Relaxed structures: VRu2Ga

One point defect at a time was put into VRu2Ga: Ga-on-V antisite; V-on-Ga antisite; Ru-on-Ga antisite. The perfect cell has 32 atoms. Its lattice was held, and the atoms relaxed.

VRu2Ga (Fm-3m), relaxed in r2SCAN+SOC:
{"group": "Fm-3m", "cell": {"a": 5.974}, "sites": [["Ga", "4b", 0, 0, 0.5], ["Ru", "8c", 0.25, 0.25, 0.25], ["V", "4a", 0, 0, 0]]}

A neutral Ga-on-V antisite in VRu2Ga (Fm-3m), 32-atom cell, relaxed in r2SCAN:
{"group": "Fm-3m", "cell": {"a": 11.947}, "sites": [["Ga", "4a", 0, 0, 0], ["Ga", "8c", 0.25, 0.25, 0.25], ["Ga", "24e", 0, 0, 0.2505], ["Ru", "32f", 0.1246, 0.1246, 0.3754], ["Ru", "32f", 0.1259, 0.1259, 0.1259], ["V", "4b", 0, 0, 0.5], ["V", "24d", 0, 0.25, 0.25]]}

A neutral Ga-on-V antisite in VRu2Ga (Fm-3m), 32-atom cell, relaxed in PBEsol:
{"group": "Fm-3m", "cell": {"a": 11.897}, "sites": [["Ga", "4a", 0, 0, 0], ["Ga", "8c", 0.25, 0.25, 0.25], ["Ga", "24e", 0, 0, 0.2507], ["Ru", "32f", 0.1246, 0.1246, 0.3754], ["Ru", "32f", 0.1258, 0.1258, 0.1258], ["V", "4b", 0, 0, 0.5], ["V", "24d", 0, 0.25, 0.25]]}

A neutral Ga-on-V antisite in VRu2Ga (Fm-3m), 32-atom cell, relaxed in r2SCAN+SOC:
{"group": "Fm-3m", "cell": {"a": 11.948}, "sites": [["Ga", "4a", 0, 0, 0], ["Ga", "8c", 0.25, 0.25, 0.25], ["Ga", "24e", 0, 0, 0.2506], ["Ru", "32f", 0.1246, 0.1246, 0.3754], ["Ru", "32f", 0.1259, 0.1259, 0.1259], ["V", "4b", 0, 0, 0.5], ["V", "24d", 0, 0.25, 0.25]]}

A neutral V-on-Ga antisite in VRu2Ga (Fm-3m), 32-atom cell, relaxed in r2SCAN:
{"group": "Fm-3m", "cell": {"a": 11.947}, "sites": [["Ga", "4a", 0, 0, 0], ["Ga", "24d", 0, 0.25, 0.25], ["Ru", "32f", 0.1232, 0.1232, 0.3768], ["Ru", "32f", 0.1258, 0.1258, 0.1258], ["V", "4b", 0, 0, 0.5], ["V", "8c", 0.25, 0.25, 0.25], ["V", "24e", 0, 0, 0.2485]]}

A neutral V-on-Ga antisite in VRu2Ga (Fm-3m), 32-atom cell, relaxed in PBEsol:
{"group": "Fm-3m", "cell": {"a": 11.897}, "sites": [["Ga", "4a", 0, 0, 0], ["Ga", "24d", 0, 0.25, 0.25], ["Ru", "32f", 0.1232, 0.1232, 0.3768], ["Ru", "32f", 0.1258, 0.1258, 0.1258], ["V", "4b", 0, 0, 0.5], ["V", "8c", 0.25, 0.25, 0.25], ["V", "24e", 0, 0, 0.2484]]}

A neutral V-on-Ga antisite in VRu2Ga (Fm-3m), 32-atom cell, relaxed in r2SCAN+SOC:
{"group": "Fm-3m", "cell": {"a": 11.948}, "sites": [["Ga", "4a", 0, 0, 0], ["Ga", "24d", 0, 0.25, 0.25], ["Ru", "32f", 0.1232, 0.1232, 0.3768], ["Ru", "32f", 0.1258, 0.1258, 0.1258], ["V", "4b", 0, 0, 0.5], ["V", "8c", 0.25, 0.25, 0.25], ["V", "24e", 0, 0, 0.2484]]}

A neutral Ru-on-Ga antisite in VRu2Ga (Fm-3m), 32-atom cell, relaxed in r2SCAN:
{"group": "Fm-3m", "cell": {"a": 11.947}, "sites": [["Ga", "4a", 0, 0, 0], ["Ga", "24d", 0, 0.25, 0.25], ["Ru", "4b", 0, 0, 0.5], ["Ru", "32f", 0.1253, 0.1253, 0.1253], ["Ru", "32f", 0.1263, 0.1263, 0.3737], ["V", "8c", 0.25, 0.25, 0.25], ["V", "24e", 0, 0, 0.2536]]}

A neutral Ru-on-Ga antisite in VRu2Ga (Fm-3m), 32-atom cell, relaxed in PBEsol:
{"group": "Fm-3m", "cell": {"a": 11.897}, "sites": [["Ga", "4a", 0, 0, 0], ["Ga", "24d", 0, 0.25, 0.25], ["Ru", "4b", 0, 0, 0.5], ["Ru", "32f", 0.1253, 0.1253, 0.1253], ["Ru", "32f", 0.1262, 0.1262, 0.3738], ["V", "8c", 0.25, 0.25, 0.25], ["V", "24e", 0, 0, 0.2539]]}

A neutral Ru-on-Ga antisite in VRu2Ga (Fm-3m), 32-atom cell, relaxed in r2SCAN+SOC:
{"group": "Fm-3m", "cell": {"a": 11.948}, "sites": [["Ga", "4a", 0, 0, 0], ["Ga", "24d", 0, 0.25, 0.25], ["Ru", "4b", 0, 0, 0.5], ["Ru", "32f", 0.1253, 0.1253, 0.1253], ["Ru", "32f", 0.1263, 0.1263, 0.3737], ["V", "8c", 0.25, 0.25, 0.25], ["V", "24e", 0, 0, 0.2537]]}
